Relaxed structures: R-3c TeO3(01-12) on Pm-3m TlCl(110)

3 cells of TeO3(01-12) on 4 of TlCl(110), with [01-1-1] along [1-10]; the film is strained by +3.7% and +3.6% in the plane and −0.7% along its normal. The learned potential PET-MAD placed the film on the substrate, for up to three pairs of terminations. DFT then relaxed up to 6 Å on each side of the interface, with the rest of the substrate held and the rest of the film rigid, and the same atoms of each slab alone.

The interface (28 Cl, 108 O, 36 Te and 28 Tl atoms), relaxed in r2SCAN+rVV10:
200
Lattice="0 5.3686 0 -15.1848 0 0 0 0 53.76" pbc="T T F"
Tl -11.399 5.367 6.944
Tl -7.603 5.367 6.944
Tl -3.807 5.367 6.944
Tl -0.011 5.367 6.944
Cl -13.296 2.689 7.013
Cl -9.5 2.689 7.013
Cl -5.704 2.689 7.013
Cl -1.908 2.689 7.013
Cl -13.289 0 9.572
Cl -9.493 0 9.572
Cl -5.697 0 9.572
Cl -1.9 0 9.572
Tl -15.181 2.684 9.628
Tl -11.385 2.684 9.628
Tl -7.589 2.684 9.628
Tl -3.793 2.684 9.628
Tl -11.389 0 12.379
Tl -7.592 0 12.379
Tl -3.796 0 12.379
Tl 0 0 12.379
Cl -13.287 2.684 12.379
Cl -9.491 2.684 12.379
Cl -5.694 2.684 12.379
Cl -1.898 2.684 12.379
Cl -13.287 0 15.063
Cl -9.491 0 15.063
Cl -5.694 0 15.063
Cl -1.898 0 15.063
Tl -11.389 2.684 15.063
Tl -7.592 2.684 15.063
Tl -3.796 2.684 15.063
Tl 0 2.684 15.063
Tl -11.389 0 17.747
Tl -7.592 0 17.747
Tl -3.796 0 17.747
Tl 0 0 17.747
Cl -13.287 2.684 17.747
Cl -9.491 2.684 17.747
Cl -5.694 2.684 17.747
Cl -1.898 2.684 17.747
Cl -1.883 0.002 20.268
Tl -7.694 2.682 20.296
Tl -3.723 2.687 20.313
Cl -13.28 0.003 20.405
Cl -5.713 0 20.39
Tl -15.171 2.691 20.551
Tl -11.523 2.679 20.589
Cl -9.422 5.367 20.59
Tl -3.55 0.003 22.925
Cl -13.361 2.695 23.041
Cl -2.002 2.688 23.036
Tl -0.026 0.013 23.271
Tl -11.557 5.346 23.837
Tl -6.96 5.356 23.913
Cl -5.252 2.675 24.776
Cl -10.133 2.665 24.877
O -13.83 0.01 25.272
O -3.779 5.367 25.292
O -8.886 5.343 25.358
O -12.338 1.713 26.628
O -7.313 1.69 26.634
O -2.184 1.717 26.558
O -1.616 4.362 26.617
O -11.766 4.384 26.655
O -6.742 4.388 26.655
Te -13.372 0.097 27.03
Te -3.293 0.071 27.027
Te -8.371 0.078 27.101
Te -5.794 2.772 27.145
Te -10.818 2.771 27.169
Te -0.775 2.783 27.273
O -14.962 1.167 27.519
O -14.326 3.749 27.49
O -4.811 1.183 27.578
O -4.209 3.787 27.573
O -9.899 1.158 27.652
O -9.268 3.795 27.663
O -12.78 0.187 28.877
O -7.68 0.205 28.906
O -2.621 0.206 28.862
O -11.559 2.891 28.93
O -6.487 2.892 28.922
O -1.497 2.889 28.98
O -14.405 1.938 30.205
O -9.309 1.958 30.239
O -4.252 1.953 30.225
O -14.989 4.609 30.203
O -9.935 4.643 30.234
O -4.864 4.63 30.214
Te -13.421 0.319 30.69
Te -8.36 0.323 30.698
Te -3.304 0.322 30.681
Te -10.876 3.01 30.708
Te -5.824 3.006 30.709
Te -0.764 3.007 30.745
O -11.819 1.356 31.183
O -6.757 1.356 31.183
O -1.696 1.356 31.183
O -12.488 4.037 31.183
O -7.426 4.037 31.183
O -2.365 4.037 31.183
O -14.172 0.461 32.476
O -9.11 0.461 32.476
O -4.048 0.461 32.476
O -10.133 3.146 32.477
O -5.071 3.146 32.477
O -0.009 3.146 32.477
O -12.486 2.254 33.767
O -7.425 2.254 33.767
O -2.363 2.254 33.767
O -11.818 4.937 33.769
O -6.757 4.937 33.769
O -1.695 4.937 33.769
Te -13.416 0.612 34.238
Te -8.355 0.612 34.238
Te -3.293 0.612 34.238
Te -10.888 3.296 34.238
Te -5.826 3.296 34.238
Te -0.764 3.296 34.238
O -15.018 1.653 34.706
O -9.957 1.653 34.706
O -4.895 1.653 34.706
O -14.35 4.34 34.706
O -9.288 4.34 34.706
O -4.226 4.34 34.706
O -12.663 0.762 36
O -7.602 0.762 36
O -2.54 0.762 36
O -11.641 3.445 35.999
O -6.579 3.445 35.999
O -1.518 3.445 35.999
O -14.349 2.553 37.292
O -9.287 2.553 37.292
O -4.226 2.553 37.292
O -15.017 5.238 37.29
O -9.955 5.238 37.29
O -4.894 5.238 37.29
Te -13.418 0.912 37.762
Te -8.357 0.912 37.762
Te -3.295 0.912 37.762
Te -10.885 3.597 37.761
Te -5.824 3.597 37.761
Te -0.762 3.597 37.761
O -11.819 1.956 38.229
O -6.757 1.956 38.229
O -1.696 1.956 38.229
O -12.488 4.637 38.23
O -7.426 4.637 38.23
O -2.365 4.637 38.23
O -14.172 1.061 39.523
O -9.11 1.061 39.523
O -4.048 1.061 39.523
O -10.133 3.746 39.523
O -5.071 3.746 39.523
O -0.009 3.746 39.523
O -11.818 0.169 40.815
O -6.757 0.169 40.815
O -1.695 0.169 40.815
O -12.486 2.854 40.813
O -7.425 2.854 40.813
O -2.363 2.854 40.813
Te -13.419 1.197 41.267
Te -8.357 1.197 41.267
Te -3.295 1.197 41.267
Te -10.881 3.884 41.336
Te -5.819 3.884 41.336
Te -0.758 3.884 41.336
O -14.983 2.243 41.808
O -9.921 2.243 41.808
O -4.86 2.243 41.808
O -14.366 4.948 41.823
O -9.304 4.948 41.823
O -4.242 4.948 41.823
O -12.656 1.317 43.027
O -7.595 1.317 43.027
O -2.533 1.317 43.027
O -11.557 4.011 43.178
O -6.495 4.011 43.178
O -1.433 4.011 43.178
O -14.431 3.029 44.422
O -9.369 3.029 44.422
O -4.308 3.029 44.422
O -15.075 0.468 44.487
O -10.013 0.468 44.487
O -4.952 0.468 44.487
Te -13.43 1.425 44.732
Te -8.369 1.425 44.732
Te -3.307 1.425 44.732
Te -10.925 4.12 45.056
Te -5.863 4.12 45.056
Te -0.801 4.12 45.056
O -12.602 5.195 45.397
O -7.54 5.195 45.397
O -2.479 5.195 45.397
O -12.001 2.46 45.485
O -6.94 2.46 45.485
O -1.878 2.46 45.485
O -10.373 4.187 46.764
O -5.312 4.187 46.764
O -0.25 4.187 46.764

The strained slab of R-3c TeO3(01-12) alone (108 O and 36 Te atoms), relaxed in r2SCAN+rVV10:
144
Lattice="0 5.3686 0 -15.1848 0 0 0 0 34.56" pbc="T T F"
O -13.92 0.051 6.542
O -8.858 0.051 6.541
O -3.796 0.051 6.542
O -12.281 1.758 7.836
O -7.219 1.758 7.836
O -2.158 1.758 7.836
O -11.704 4.39 7.931
O -6.642 4.39 7.93
O -1.581 4.39 7.93
Te -13.379 0.103 8.229
Te -8.317 0.103 8.228
Te -3.255 0.103 8.229
Te -10.864 2.8 8.556
Te -5.803 2.8 8.555
Te -0.741 2.8 8.555
O -14.301 3.763 8.802
O -9.24 3.764 8.802
O -4.178 3.764 8.802
O -14.918 1.218 8.863
O -9.857 1.217 8.864
O -4.795 1.218 8.863
O -12.767 0.209 10.119
O -7.707 0.21 10.119
O -2.644 0.209 10.12
O -11.613 2.899 10.263
O -6.551 2.899 10.262
O -1.49 2.899 10.262
O -14.392 1.963 11.501
O -9.331 1.963 11.5
O -4.269 1.963 11.501
O -14.994 4.627 11.484
O -9.933 4.627 11.484
O -4.871 4.627 11.484
Te -13.424 0.33 11.941
Te -8.363 0.33 11.941
Te -3.301 0.33 11.941
Te -10.887 3.017 12.017
Te -5.826 3.017 12.017
Te -0.764 3.017 12.017
O -11.82 1.366 12.46
O -6.759 1.366 12.46
O -1.697 1.366 12.46
O -12.489 4.047 12.461
O -7.428 4.047 12.461
O -2.366 4.047 12.461
O -14.173 0.471 13.754
O -9.112 0.471 13.754
O -4.05 0.471 13.754
O -10.134 3.156 13.755
O -5.072 3.156 13.755
O -0.011 3.156 13.755
O -12.488 2.264 15.045
O -7.426 2.264 15.045
O -2.365 2.264 15.045
O -11.82 4.948 15.046
O -6.758 4.948 15.046
O -1.697 4.948 15.046
Te -13.418 0.622 15.515
Te -8.356 0.622 15.515
Te -3.294 0.622 15.515
Te -10.889 3.306 15.516
Te -5.827 3.306 15.516
Te -0.766 3.306 15.516
O -15.02 1.663 15.984
O -9.958 1.663 15.984
O -4.897 1.663 15.984
O -14.351 4.35 15.984
O -9.29 4.35 15.984
O -4.228 4.35 15.984
O -12.665 0.772 17.278
O -7.603 0.772 17.278
O -2.542 0.772 17.278
O -11.642 3.455 17.277
O -6.581 3.455 17.277
O -1.519 3.455 17.277
O -14.351 2.563 18.569
O -9.289 2.563 18.569
O -4.227 2.563 18.569
O -15.018 5.248 18.568
O -9.957 5.248 18.568
O -4.895 5.248 18.568
Te -13.42 0.922 19.039
Te -8.358 0.922 19.039
Te -3.297 0.922 19.039
Te -10.887 3.607 19.039
Te -5.825 3.607 19.039
Te -0.764 3.607 19.039
O -11.82 1.966 19.507
O -6.759 1.966 19.507
O -1.697 1.966 19.507
O -12.489 4.647 19.507
O -7.428 4.647 19.507
O -2.366 4.647 19.507
O -14.173 1.071 20.8
O -9.112 1.071 20.8
O -4.05 1.071 20.8
O -10.134 3.756 20.801
O -5.072 3.756 20.801
O -0.011 3.756 20.801
O -11.82 0.179 22.093
O -6.758 0.179 22.093
O -1.697 0.179 22.093
O -12.488 2.864 22.091
O -7.426 2.864 22.091
O -2.365 2.864 22.091
Te -13.42 1.207 22.545
Te -8.358 1.207 22.545
Te -3.297 1.207 22.545
Te -10.882 3.895 22.614
Te -5.821 3.895 22.614
Te -0.759 3.895 22.614
O -14.985 2.253 23.086
O -9.923 2.253 23.086
O -4.861 2.253 23.086
O -14.367 4.958 23.101
O -9.305 4.958 23.101
O -4.244 4.958 23.101
O -12.658 1.327 24.304
O -7.596 1.327 24.304
O -2.535 1.327 24.304
O -11.558 4.021 24.456
O -6.497 4.021 24.456
O -1.435 4.021 24.456
O -14.432 3.039 25.7
O -9.371 3.039 25.7
O -4.309 3.039 25.7
O -15.076 0.478 25.764
O -10.015 0.478 25.764
O -4.953 0.478 25.764
Te -13.432 1.435 26.01
Te -8.37 1.435 26.01
Te -3.309 1.435 26.01
Te -10.926 4.13 26.334
Te -5.864 4.13 26.334
Te -0.803 4.13 26.334
O -12.603 5.205 26.674
O -7.542 5.205 26.674
O -2.48 5.205 26.674
O -12.003 2.471 26.763
O -6.941 2.471 26.763
O -1.88 2.471 26.763
O -10.375 4.197 28.042
O -5.313 4.197 28.042
O -0.252 4.197 28.042
